Relaxed crystal structures

Sc5Si2Bi2 (Cmce), relaxed in r2SCAN:
{"group": "Cmce", "cell": {"a": 14.485, "b": 7.436, "c": 7.45}, "sites": [["Sc", "4a", 0, 0, 0], ["Sc", "16g", 0.1197, 0.1632, 0.3354], ["Si", "8f", 0, 0.1334, 0.6315], ["Bi", "8d", 0.2071, 0, 0]]}

Sc3SiS2 (Immm), relaxed in r2SCAN:
{"group": "Immm", "cell": {"a": 3.742, "b": 5.302, "c": 11.309}, "sites": [["Sc", "2a", 0, 0, 0], ["Sc", "4i", 0, 0, 0.335], ["Si", "2d", 0.5, 0, 0.5], ["S", "4j", 0.5, 0, 0.1672]]}

Sc2Ni2Si (Immm), relaxed in PBEsol:
{"group": "Immm", "cell": {"a": 3.891, "b": 4.952, "c": 7.775}, "sites": [["Sc", "4i", 0, 0, 0.3017], ["Ni", "4g", 0, 0.2592, 0], ["Si", "2b", 0, 0.5, 0.5]]}

Sc5SiTe5 (C2/m), relaxed in r2SCAN:
{"group": "C2/m", "cell": {"a": 12.991, "b": 5.803, "c": 8.173, "beta": 108.66}, "sites": [["Sc", "2a", 0, 0, 0], ["Sc", "4i", 0.3456, 0, 0.1584], ["Sc", "4i", 0.3463, 0, 0.6866], ["Si", "2b", 0, 0.5, 0], ["Te", "2d", 0, 0.5, 0.5], ["Te", "4i", 0.166, 0, 0.829], ["Te", "4i", 0.1732, 0, 0.3341]]}

Sc2SiAs (Cmcm), relaxed in r2SCAN:
{"group": "Cmcm", "cell": {"a": 3.968, "b": 20.922, "c": 3.746}, "sites": [["Sc", "4c", 0, 0.063, 0.25], ["Sc", "4c", 0, 0.3166, 0.25], ["Si", "4c", 0, 0.461, 0.25], ["As", "4c", 0, 0.1875, 0.25]]}

ScAs (Fm-3m), relaxed in r2SCAN:
{"group": "Fm-3m", "cell": {"a": 5.475}, "sites": [["Sc", "4a", 0, 0, 0], ["As", "4b", 0.5, 0.5, 0.5]]}

Sc5SiTe5 (Cm), relaxed in r2SCAN:
{"group": "Cm", "cell": {"a": 17.781, "b": 4.083, "c": 8.272, "beta": 103.43}, "sites": [["Si", "2a", 0, 0, 0], ["Sc", "2a", 0.4954, 0, 0.2248], ["Sc", "2a", 0.4955, 0, 0.7725], ["Sc", "2a", 0.1556, 0, 0.0797], ["Sc", "2a", 0.8432, 0, 0.9232], ["Sc", "2a", 0.165, 0, 0.5781], ["Te", "2a", -0.0021, 0, 0.4999], ["Te", "2a", 0.6667, 0, 0.332], ["Te", "2a", 0.6667, 0, 0.8319], ["Te", "2a", 0.3313, 0, 0.6628], ["Te", "2a", 0.3288, 0, 0.1654]]}

Sc3SiS2 (C2/m), relaxed in r2SCAN:
{"group": "C2/m", "cell": {"a": 6.495, "b": 11.24, "c": 6.529, "beta": 109.3}, "sites": [["Sc", "4i", 0.2543, 0, 0.754], ["Sc", "8j", 0.25, 0.1679, 0.2461], ["Si", "4g", 0, 0.333, 0], ["S", "2a", 0, 0, 0], ["S", "2d", 0, 0.5, 0.5], ["S", "4h", 0, 0.1655, 0.5]]}
